Relaxed structures from a DFT study of W(N(CH3)2) adsorbed on W(110)

They can include metastable forms and reference structures, such as a clean host or a free molecule. Learned potentials proposed many of the starting structures, and made any amorphous part.

A slab (C2H6NW65), relaxed in rev-vdW-DF2 with the first 32 atoms held:
74
Lattice="10.9878 0 0 -3.6626 10.3594 0 0 0 25" pbc="T T F"
W 0 0 6
W 2.747 0 6
W 5.494 0 6
W 8.241 0 6
W -0.916 2.59 6
W 1.831 2.59 6
W 4.578 2.59 6
W 7.325 2.59 6
W -1.831 5.18 6
W 0.916 5.18 6
W 3.663 5.18 6
W 6.41 5.18 6
W -2.747 7.769 6
W 0 7.769 6
W 2.747 7.769 6
W 5.494 7.769 6
W 0.916 1.295 8.243
W 3.663 1.295 8.243
W 6.41 1.295 8.243
W 9.156 1.295 8.243
W 0 3.885 8.243
W 2.747 3.885 8.243
W 5.494 3.885 8.243
W 8.241 3.885 8.243
W -0.916 6.475 8.243
W 1.831 6.475 8.243
W 4.578 6.475 8.243
W 7.325 6.475 8.243
W -1.831 9.064 8.243
W 0.916 9.064 8.243
W 3.663 9.064 8.243
W 6.41 9.064 8.243
W 0.001 0.011 10.487
W 2.743 0.003 10.487
W 8.231 0.007 10.482
W -0.896 2.61 10.457
W 1.841 2.588 10.489
W 4.598 2.576 10.501
W 7.334 2.588 10.496
W 0.917 5.179 10.497
W 3.667 5.171 10.489
W 6.406 5.182 10.487
W 9.149 5.187 10.494
W 2.735 7.744 10.457
W -0.01 7.774 10.494
W 5.484 7.764 10.487
W 8.231 7.776 10.493
W 1.836 10.351 10.496
W 0.001 3.88 12.637
W 8.238 3.913 12.644
W 1.836 6.476 12.637
W 0.887 9.058 12.644
W 0.93 1.278 12.667
W 3.652 1.291 12.653
W 9.171 1.312 12.682
W 2.749 3.883 12.656
W 5.494 3.896 12.653
W -0.916 6.475 12.664
W 4.599 6.467 12.667
W 7.324 6.496 12.668
W 3.651 9.045 12.682
W -1.852 9.058 12.667
W 6.413 9.062 12.71
W 6.389 1.309 12.844
W 8.177 0.045 14.563
N 6.494 1.234 15.064
H 7.675 2.984 15.364
H 1.578 9.896 15.364
H 4.481 1.11 15.747
H 5.938 3.173 15.747
C 5.422 0.528 15.8
C 6.801 2.481 15.8
H 5.699 0.406 16.864
H 7.008 2.261 16.865

A slab (C2H6NW65), relaxed in rev-vdW-DF2 with the first 32 atoms held:
74
Lattice="10.9878 0 0 -3.6626 10.3594 0 0 0 25" pbc="T T F"
W 0 0 6
W 2.747 0 6
W 5.494 0 6
W 8.241 0 6
W -0.916 2.59 6
W 1.831 2.59 6
W 4.578 2.59 6
W 7.325 2.59 6
W -1.831 5.18 6
W 0.916 5.18 6
W 3.663 5.18 6
W 6.41 5.18 6
W -2.747 7.769 6
W 0 7.769 6
W 2.747 7.769 6
W 5.494 7.769 6
W 0.916 1.295 8.243
W 3.663 1.295 8.243
W 6.41 1.295 8.243
W 9.156 1.295 8.243
W 0 3.885 8.243
W 2.747 3.885 8.243
W 5.494 3.885 8.243
W 8.241 3.885 8.243
W -0.916 6.475 8.243
W 1.831 6.475 8.243
W 4.578 6.475 8.243
W 7.325 6.475 8.243
W -1.831 9.064 8.243
W 0.916 9.064 8.243
W 3.663 9.064 8.243
W 6.41 9.064 8.243
W 8.226 0.011 10.498
W 10.974 0.003 10.491
W -0.915 2.59 10.49
W 1.828 2.581 10.492
W 4.579 2.59 10.477
W 7.329 2.598 10.492
W -1.818 5.176 10.491
W 0.931 5.169 10.498
W 3.669 5.185 10.492
W 6.429 5.207 10.456
W -2.747 7.769 10.493
W 0.008 7.758 10.491
W 2.747 7.769 10.49
W 5.487 7.781 10.491
W -0.936 10.331 10.455
W 1.824 10.353 10.492
W 7.327 6.478 12.634
W -1.833 9.061 12.633
W 3.621 1.237 12.652
W 0.881 1.301 12.662
W 9.139 1.294 12.667
W 0.018 3.885 12.667
W 5.535 3.943 12.653
W 8.275 3.878 12.662
W -0.909 6.47 12.658
W 1.837 6.457 12.667
W 4.561 6.505 12.663
W 0.933 9.033 12.662
W 3.657 9.08 12.667
W 6.403 9.069 12.658
W 6.368 1.324 12.762
W 2.789 3.854 12.76
W 4.589 2.575 14.545
N 4.61 2.513 16.506
H 3.443 0.759 16.598
H 5.781 4.256 16.697
C 3.945 1.469 17.273
C 5.299 3.495 17.329
H 4.673 0.908 17.887
H 3.185 1.901 17.949
H 6.081 3.014 17.946
H 4.592 4.006 18.008

A slab (C2H6NW65), relaxed in rev-vdW-DF2 with the first 32 atoms held:
74
Lattice="10.9878 0 0 -3.6626 10.3594 0 0 0 25" pbc="T T F"
W 0 0 6
W 2.747 0 6
W 5.494 0 6
W 8.241 0 6
W -0.916 2.59 6
W 1.831 2.59 6
W 4.578 2.59 6
W 7.325 2.59 6
W -1.831 5.18 6
W 0.916 5.18 6
W 3.663 5.18 6
W 6.41 5.18 6
W -2.747 7.769 6
W 0 7.769 6
W 2.747 7.769 6
W 5.494 7.769 6
W 0.916 1.295 8.243
W 3.663 1.295 8.243
W 6.41 1.295 8.243
W 9.156 1.295 8.243
W 0 3.885 8.243
W 2.747 3.885 8.243
W 5.494 3.885 8.243
W 8.241 3.885 8.243
W -0.916 6.475 8.243
W 1.831 6.475 8.243
W 4.578 6.475 8.243
W 7.325 6.475 8.243
W -1.831 9.064 8.243
W 0.916 9.064 8.243
W 3.663 9.064 8.243
W 6.41 9.064 8.243
W 5.479 0.011 10.498
W 8.227 0.003 10.491
W 1.831 2.59 10.477
W 4.581 2.598 10.492
W 7.325 2.59 10.49
W 10.068 2.581 10.492
W -1.816 5.169 10.498
W 0.922 5.186 10.492
W 3.682 5.207 10.456
W 6.423 5.177 10.491
W -2.74 7.758 10.491
W 0 7.77 10.49
W 2.74 7.781 10.491
W 5.494 7.769 10.493
W 7.305 10.331 10.455
W -0.922 10.354 10.492
W 4.58 6.478 12.633
W 6.407 9.062 12.633
W 0.875 1.236 12.652
W 6.391 1.295 12.667
W 9.121 1.301 12.662
W 2.788 3.943 12.652
W 5.528 3.879 12.663
W 8.258 3.885 12.667
W -0.91 6.458 12.667
W 1.814 6.505 12.662
W 7.331 6.47 12.658
W -1.814 9.034 12.663
W 0.91 9.082 12.667
W 3.656 9.069 12.658
W 3.62 1.325 12.76
W 0.041 3.856 12.762
W 1.814 2.6 14.545
N 1.756 2.624 16.506
H 0.532 0.912 16.632
H 2.965 4.344 16.663
C 1.022 1.643 17.292
C 2.432 3.631 17.31
H 0.243 2.133 17.904
H 1.707 4.197 17.924
H 1.7 1.095 17.972
H 3.168 3.164 17.99

A slab (C2H6NW65), relaxed in rev-vdW-DF2 with the first 32 atoms held:
74
Lattice="10.9878 0 0 -3.6626 10.3594 0 0 0 25" pbc="T T F"
W 0 0 6
W 2.747 0 6
W 5.494 0 6
W 8.241 0 6
W -0.916 2.59 6
W 1.831 2.59 6
W 4.578 2.59 6
W 7.325 2.59 6
W -1.831 5.18 6
W 0.916 5.18 6
W 3.663 5.18 6
W 6.41 5.18 6
W -2.747 7.769 6
W 0 7.769 6
W 2.747 7.769 6
W 5.494 7.769 6
W 0.916 1.295 8.243
W 3.663 1.295 8.243
W 6.41 1.295 8.243
W 9.156 1.295 8.243
W 0 3.885 8.243
W 2.747 3.885 8.243
W 5.494 3.885 8.243
W 8.241 3.885 8.243
W -0.916 6.475 8.243
W 1.831 6.475 8.243
W 4.578 6.475 8.243
W 7.325 6.475 8.243
W -1.831 9.064 8.243
W 0.916 9.064 8.243
W 3.663 9.064 8.243
W 6.41 9.064 8.243
W 0.003 0.008 10.492
W 2.747 0 10.49
W 8.24 0 10.477
W -0.896 2.618 10.456
W 1.844 2.587 10.491
W 4.593 2.579 10.498
W 7.332 2.596 10.491
W 0.916 5.18 10.493
W 3.67 5.168 10.491
W 6.409 5.18 10.49
W 9.149 5.191 10.491
W 2.728 7.742 10.456
W -0.013 7.773 10.491
W 5.487 7.764 10.492
W 8.226 7.78 10.497
W 1.828 10.351 10.491
W 0.002 3.888 12.633
W 1.829 6.472 12.633
W 0.95 1.289 12.663
W 3.679 1.295 12.667
W 9.198 1.353 12.653
W 2.753 3.881 12.658
W 5.499 3.869 12.667
W 8.223 3.916 12.662
W 4.596 6.444 12.663
W -0.922 6.479 12.659
W 7.319 6.493 12.667
W 3.622 9.005 12.652
W -1.85 9.064 12.667
W 0.881 9.071 12.662
W 6.45 1.266 12.763
W 6.367 9.095 12.758
W 8.209 0.023 14.545
N 8.114 0.102 16.503
H 9.314 1.831 16.631
H 3.232 8.749 16.657
C 8.764 1.141 17.288
C 3.699 9.507 17.304
H 8.019 1.728 17.858
H 2.9 10.015 17.874
H 9.48 0.703 18.008
H 4.36 8.989 18.024

A slab (C2H6NW65), relaxed in rev-vdW-DF2 with the first 32 atoms held:
74
Lattice="10.9878 0 0 -3.6626 10.3594 0 0 0 25" pbc="T T F"
W 0 0 6
W 2.747 0 6
W 5.494 0 6
W 8.241 0 6
W -0.916 2.59 6
W 1.831 2.59 6
W 4.578 2.59 6
W 7.325 2.59 6
W -1.831 5.18 6
W 0.916 5.18 6
W 3.663 5.18 6
W 6.41 5.18 6
W -2.747 7.769 6
W 0 7.769 6
W 2.747 7.769 6
W 5.494 7.769 6
W 0.916 1.295 8.243
W 3.663 1.295 8.243
W 6.41 1.295 8.243
W 9.156 1.295 8.243
W 0 3.885 8.243
W 2.747 3.885 8.243
W 5.494 3.885 8.243
W 8.241 3.885 8.243
W -0.916 6.475 8.243
W 1.831 6.475 8.243
W 4.578 6.475 8.243
W 7.325 6.475 8.243
W -1.831 9.064 8.243
W 0.916 9.064 8.243
W 3.663 9.064 8.243
W 6.41 9.064 8.243
W 2.747 0 10.493
W 8.241 0 10.49
W 10.981 0.011 10.491
W 1.818 2.593 10.491
W 4.559 2.562 10.456
W 7.319 2.583 10.492
W 10.057 2.601 10.498
W -1.827 5.188 10.491
W 0.916 5.18 10.49
W 3.66 5.172 10.492
W 6.41 5.179 10.477
W -2.727 7.798 10.456
W 0.013 7.766 10.491
W 2.762 7.759 10.498
W 5.501 7.775 10.492
W 1.839 10.348 10.491
W 3.661 1.292 12.633
W -1.829 9.067 12.633
W 0.91 1.299 12.658
W 6.427 1.264 12.662
W 9.152 1.311 12.667
W 5.452 3.827 12.653
W -0.016 3.885 12.667
W 2.712 3.891 12.662
W -0.88 6.468 12.662
W 1.85 6.475 12.667
W 7.366 6.533 12.652
W 3.669 9.046 12.667
W 0.922 9.06 12.659
W 6.392 9.095 12.663
W 8.2 3.914 12.762
W 4.621 6.444 12.759
W 6.433 5.164 14.545
N 6.509 5.12 16.505
H 7.826 6.761 16.629
H 5.202 3.474 16.664
C 5.79 4.143 17.309
C 7.307 6.05 17.29
H 6.492 3.524 17.899
H 8.068 5.511 17.884
H 5.098 4.643 18.012
H 6.671 6.626 17.987
